Relaxed structures: Pm-3m HoRh(110) on Fm-3m RbCl(100)

4 cells of HoRh(110) on 3 of RbCl(100), with [1-10] along [011]; the film is strained by +3.0% and −2.9% in the plane and +0.1% along its normal. The learned potential PET-MAD placed the film on the substrate, for up to three pairs of terminations. DFT then relaxed up to 6 Å on each side of the interface, with the rest of the substrate held and the rest of the film rigid, and the same atoms of each slab alone.

The interface (18 Cl, 20 Ho, 18 Rb and 20 Rh atoms), relaxed in r2SCAN+rVV10:
76
Lattice="4.634 0 0 0 13.902 0 0 0 43.2" pbc="T T F"
Cl 4.629 0.005 6.938
Rb 2.314 2.321 6.941
Cl 4.629 4.639 6.938
Rb 2.314 6.955 6.941
Cl 4.629 9.273 6.938
Rb 2.314 11.589 6.941
Rb 0.008 0.008 10.198
Cl 2.32 2.325 10.188
Rb 0.008 4.642 10.198
Cl 2.32 6.958 10.188
Rb 0.008 9.276 10.198
Cl 2.32 11.592 10.188
Cl 0 0 13.483
Rb 2.317 2.317 13.483
Cl 0 4.634 13.483
Rb 2.317 6.951 13.483
Cl 0 9.268 13.483
Rb 2.317 11.585 13.483
Rb 0 0 16.76
Cl 2.317 2.317 16.76
Rb 0 4.634 16.76
Cl 2.317 6.951 16.76
Rb 0 9.268 16.76
Cl 2.317 11.585 16.76
Cl 4.604 4.636 20.014
Rb 2.286 6.946 20.024
Cl 4.603 9.257 20.015
Rb 2.286 2.321 20.085
Rb 2.286 11.572 20.087
Cl 4.603 13.897 20.104
Rb 4.569 4.696 23.273
Rb 4.569 9.188 23.275
Cl 2.251 6.941 23.36
Rb 4.569 13.894 23.421
Cl 2.252 2.458 23.466
Cl 2.252 11.426 23.47
Ho 2.249 6.935 26.204
Ho 2.249 3.372 26.264
Ho 2.249 10.497 26.268
Ho 2.249 13.886 26.585
Rh 4.565 5.146 26.67
Rh 4.564 8.725 26.671
Rh 4.566 1.668 26.759
Rh 4.566 12.201 26.76
Ho 4.565 3.481 28.823
Rh 2.248 5.203 28.803
Ho 4.565 6.936 28.781
Rh 2.248 8.669 28.804
Ho 4.565 10.391 28.825
Rh 2.248 1.742 28.871
Rh 2.248 12.13 28.872
Ho 4.565 13.887 28.929
Rh 4.565 1.723 31.229
Ho 2.248 3.461 31.229
Rh 4.565 5.199 31.229
Ho 2.248 6.937 31.229
Rh 4.565 8.674 31.229
Ho 2.248 10.412 31.229
Rh 4.565 12.15 31.229
Ho 2.248 13.888 31.229
Ho 4.567 3.463 33.642
Ho 4.567 6.939 33.642
Ho 4.567 10.414 33.642
Ho 4.567 13.89 33.642
Rh 2.247 1.723 33.714
Rh 2.247 5.198 33.714
Rh 2.247 8.674 33.714
Rh 2.247 12.149 33.714
Rh 4.564 1.723 35.84
Rh 4.564 5.199 35.84
Rh 4.564 8.674 35.84
Rh 4.564 12.15 35.84
Ho 2.249 3.463 36.158
Ho 2.249 6.938 36.158
Ho 2.249 10.414 36.158
Ho 2.249 13.889 36.158

The strained slab of Pm-3m HoRh(110) alone (20 Ho and 20 Rh atoms), relaxed in r2SCAN+rVV10:
40
Lattice="4.634 0 0 0 13.902 0 0 0 23.04" pbc="T T F"
Ho 2.243 3.464 6.655
Ho 2.243 6.939 6.656
Ho 2.243 10.415 6.655
Ho 2.243 13.89 6.656
Rh 4.559 1.726 7
Rh 4.559 5.201 7
Rh 4.56 8.677 7
Rh 4.56 12.152 7
Rh 2.243 1.726 9.112
Ho 4.56 3.463 9.133
Rh 2.243 5.201 9.112
Ho 4.56 6.939 9.133
Rh 2.243 8.677 9.112
Ho 4.56 10.414 9.133
Rh 2.243 12.152 9.112
Ho 4.56 13.89 9.133
Rh 4.56 1.726 11.523
Ho 2.243 3.464 11.523
Rh 4.56 5.202 11.523
Ho 2.243 6.94 11.523
Rh 4.56 8.677 11.523
Ho 2.243 10.415 11.523
Rh 4.56 12.153 11.523
Ho 2.243 13.891 11.523
Ho 4.561 3.466 13.936
Ho 4.561 6.942 13.936
Ho 4.561 10.417 13.936
Ho 4.561 13.893 13.936
Rh 2.241 1.726 14.008
Rh 2.241 5.201 14.008
Rh 2.241 8.677 14.008
Rh 2.241 12.152 14.008
Rh 4.559 1.726 16.134
Rh 4.559 5.202 16.134
Rh 4.559 8.677 16.134
Rh 4.559 12.153 16.134
Ho 2.244 3.466 16.452
Ho 2.244 6.941 16.452
Ho 2.244 10.417 16.452
Ho 2.244 13.892 16.452
